Relaxed structures from a DFT study of a free-standing (011) film of 7 cation layers cut from monoclinic (P21/c) Hf0.5Zr0.5O2; Hf and Zr in alternate planes, bare

They can include metastable forms, forms that only their symmetry keeps from distorting, and reference structures, such as a clean host or a free molecule. Many lattices were held, and may come from another functional. Learned potentials proposed many of the starting structures, and made any amorphous part.

A film (7 Hf, 28 O and 7 Zr atoms), relaxed in r2SCAN+rVV10:
42
Lattice="5.1073 0 0 0.8419 7.3607 0 0 0 26.4" pbc="T T F"
O 4.187 1.12 7.024
Zr 4.976 2.785 7.909
O 0.71 4.832 7.885
Hf 5.615 6.92 8.142
O 1.125 0.949 8.347
O 3.23 3.508 8.339
O 4.333 7.333 9.593
Zr 2.183 4.322 9.837
O 0.584 2.872 9.864
O 1.572 6.35 9.961
Hf 1.783 0.961 10.267
O 3.919 4.865 10.814
O 2.902 2.52 10.882
Zr 5.085 6.428 11.461
O 0.187 1.047 11.709
Hf 4.653 3.1 11.772
O 1.106 4.586 11.888
O 3.332 7.335 12.026
O 3.495 3.729 13.34
O 5.721 6.494 13.519
Zr 1.333 0.634 13.619
O 0.689 2.691 13.628
Hf 1.752 4.625 13.926
O 3.115 1.181 14.465
O 2.909 6.187 14.566
Zr 4.218 2.772 15.105
O 5.285 4.745 15.414
Hf 4.679 6.786 15.44
O 0.28 0.918 15.576
O 2.438 3.637 15.714
O 2.685 0.079 17.008
O 4.859 2.816 17.158
Zr 1.305 4.384 17.311
O 5.823 6.402 17.311
Hf 0.95 0.892 17.755
O 3.064 4.898 18.086
O 1.973 2.599 18.378
Hf 3.877 3.09 18.833
Zr 4.23 6.542 18.8
O 4.391 1.116 19.101
O 5.185 4.603 19.275
O 2.555 7.296 19.376

A film (7 Hf, 28 O and 7 Zr atoms), relaxed in r2SCAN+rVV10:
42
Lattice="5.1073 0 0 0.8419 7.3607 0 0 0 26.3" pbc="T T F"
O 3.429 0.105 6.999
O 0.81 2.796 7.144
O 1.643 6.347 7.298
Zr 2.13 4.333 7.529
Hf 1.775 0.908 7.642
O 4.046 4.798 8
O 2.972 2.511 8.261
Zr 5.048 6.548 8.605
O 0.177 1.057 9.088
Hf 4.703 3.062 9.087
O 1.151 4.594 9.235
O 2.472 0.016 9.383
O 3.533 3.77 10.643
O 5.729 6.495 10.842
Zr 1.315 0.636 10.972
O 0.719 2.711 10.981
Hf 1.769 4.668 11.283
O 3.103 1.212 11.849
O 2.916 6.214 11.919
Zr 4.242 2.802 12.455
O 5.32 4.767 12.753
Hf 4.661 6.788 12.807
O 0.276 0.902 12.908
O 2.5 3.719 13.037
O 2.677 0.085 14.382
O 4.931 2.852 14.482
Zr 1.368 4.36 14.624
O 5.804 6.375 14.706
Hf 0.913 0.952 14.941
O 2.081 2.53 15.548
O 3.16 4.883 15.518
Zr 4.221 6.519 16.25
O 4.505 1.143 16.423
Hf 3.833 3.071 16.36
O 5.503 4.452 16.697
O 2.401 7.328 16.73
O 3.097 3.575 18.11
O 4.631 6.796 18.159
Zr 0.448 0.275 18.4
Hf 1.296 4.096 18.502
O 0.625 2.248 18.952
O 1.69 5.869 19.301

A film (7 Hf, 28 O and 7 Zr atoms), relaxed in r2SCAN+rVV10:
42
Lattice="5.1073 0 0 0.8419 7.3607 0 0 0 26.4" pbc="T T F"
O 3.423 0.093 7.016
O 0.805 2.778 7.158
O 1.636 6.33 7.311
Zr 2.123 4.317 7.544
Hf 1.766 0.891 7.658
O 4.041 4.778 8.006
O 2.958 2.493 8.292
Zr 5.039 6.532 8.62
O 0.169 1.039 9.104
Hf 4.695 3.047 9.104
O 1.143 4.584 9.249
O 3.302 7.35 9.397
O 3.533 3.769 10.657
O 5.723 6.481 10.863
Zr 1.311 0.627 10.985
O 0.711 2.699 10.989
Hf 1.768 4.65 11.293
O 3.111 1.197 11.841
O 2.908 6.2 11.94
Zr 4.237 2.789 12.482
O 5.306 4.752 12.777
Hf 4.662 6.787 12.804
O 0.28 0.909 12.923
O 2.474 3.671 13.027
O 2.655 0.084 14.374
O 4.892 2.816 14.534
Zr 1.35 4.329 14.619
O 5.816 6.399 14.709
Hf 0.908 0.98 14.969
O 3.14 4.878 15.472
O 2.097 2.535 15.563
Zr 4.219 6.459 16.171
O 4.446 1.106 16.485
Hf 3.81 3.097 16.503
O 5.43 4.506 16.555
O 1.653 0.082 16.806
O 2.809 3.904 18.012
O 4.901 6.438 18.082
Zr 0.425 0.478 18.341
Hf 1.047 4.564 18.468
O 5.394 2.623 18.638
O 1.844 6.257 19.384
